Relaxed structures: Fm-3m Ac(100) on I-42m Cu2CdGeTe4(001)

5 cells of Ac(100) on 2 of Cu2CdGeTe4(001), with [031] along [110]; the film is strained by −2.7% and −2.7% in the plane and +5.9% along its normal. The learned potential PET-MAD placed the film on the substrate, for up to three pairs of terminations. DFT then relaxed up to 6 Å on each side of the interface, with the rest of the substrate held and the rest of the film rigid, and the same atoms of each slab alone.

The interface (Ac25Cd8Cu16Ge8Te32), relaxed in r2SCAN+rVV10:
89
Lattice="6.1527 6.1527 0 -6.1527 6.1527 0 0 0 48" pbc="T T F"
Cu -3.073 6.184 6.646
Cu 3.08 6.184 6.646
Te -1.225 1.585 6.686
Te 1.264 4.595 6.688
Te -1.225 7.737 6.686
Te 1.264 10.747 6.688
Cd -3.078 9.22 8.261
Cd 3.074 9.22 8.261
Ge -0.003 6.15 8.377
Ge 6.15 6.15 8.377
Te -1.479 4.692 9.985
Te 4.674 4.692 9.985
Te -4.682 7.609 9.987
Te 1.471 7.609 9.987
Cu 0 3.076 11.319
Cu -3.076 6.153 11.319
Cu 3.076 6.153 11.319
Cu 0 9.229 11.319
Te -1.626 1.626 12.66
Te -4.527 4.527 12.66
Te 1.626 4.527 12.66
Te -1.626 7.779 12.66
Cd 0 0 14.304
Ge -3.076 3.076 14.304
Ge 3.076 3.076 14.304
Cd 0 6.153 14.304
Te 1.626 1.626 15.948
Te -1.626 4.527 15.948
Te 4.527 4.527 15.948
Te 1.626 7.779 15.948
Cu 0 3.076 17.288
Cu -3.076 6.153 17.288
Cu 3.076 6.153 17.288
Cu 0 9.229 17.288
Te -1.45 1.45 18.629
Te -4.702 4.702 18.629
Te 1.45 4.702 18.629
Te -1.45 7.603 18.629
Ge 0 0 20.273
Cd -3.076 3.076 20.273
Cd 3.076 3.076 20.273
Ge 0 6.153 20.273
Te 1.45 1.45 21.916
Te -1.45 4.702 21.916
Te 4.702 4.702 21.916
Te 1.45 7.603 21.916
Cu 0 3.076 23.257
Cu -3.076 6.153 23.257
Cu 3.076 6.153 23.257
Cu 0 9.229 23.257
Te 4.273 7.995 24.542
Te -4.47 4.512 24.554
Te -1.783 7.986 24.636
Te 1.679 4.529 24.682
Cd 5.318 5.57 25.369
Cd -0.36 5.949 25.903
Ge 3.459 3.646 26.555
Ge 3.289 7.705 27.07
Ac 1.216 10.144 27.594
Te -1.437 3.716 27.834
Cu 4.187 5.59 27.897
Te -4.063 7.103 28.048
Te -0.392 7.425 28.415
Ac -0.438 1.233 29.858
Ac -2.522 9.448 29.925
Ac -2.188 5.5 30.443
Ac 2.053 6.873 30.355
Cu 0.58 4.135 30.476
Te 0.774 10.404 31.157
Ac 0.779 4.347 33.346
Ac -2.9 3.077 33.519
Ac 4.425 5.548 33.493
Ac -4.222 6.836 33.492
Ac -0.517 7.996 33.477
Ac -0.501 1.883 36.306
Ac -1.731 5.575 36.306
Ac 1.96 6.805 36.306
Ac -2.962 9.266 36.306
Ac 0.73 10.497 36.306
Ac -2.958 3.104 39.082
Ac 0.734 4.335 39.082
Ac 4.426 5.565 39.082
Ac -4.188 6.796 39.082
Ac -0.496 8.026 39.082
Ac -0.494 1.865 41.78
Ac -1.724 5.557 41.78
Ac 1.967 6.787 41.78
Ac -2.955 9.248 41.78
Ac 0.737 10.479 41.78

The strained slab of Fm-3m Ac(100) alone (Ac25), relaxed in r2SCAN+rVV10:
25
Lattice="6.1527 6.1527 0 -6.1527 6.1527 0 0 0 24" pbc="T T F"
Ac -0.36 2.547 6.361
Ac 3.331 3.778 6.362
Ac -1.592 6.239 6.362
Ac 2.101 7.469 6.36
Ac 0.87 11.161 6.361
Ac -2.821 3.777 9.122
Ac 0.871 5.007 9.121
Ac 4.562 6.238 9.123
Ac -4.052 7.468 9.121
Ac -0.36 8.699 9.122
Ac -0.36 2.545 11.967
Ac 3.332 3.776 11.967
Ac -1.59 6.237 11.967
Ac 2.102 7.467 11.967
Ac 0.871 11.159 11.967
Ac -2.816 3.766 14.743
Ac 0.875 4.997 14.743
Ac 4.567 6.227 14.743
Ac -4.047 7.458 14.743
Ac -0.355 8.688 14.743
Ac -0.353 2.527 17.441
Ac 3.339 3.758 17.441
Ac -1.583 6.219 17.441
Ac 2.108 7.449 17.441
Ac 0.878 11.141 17.441
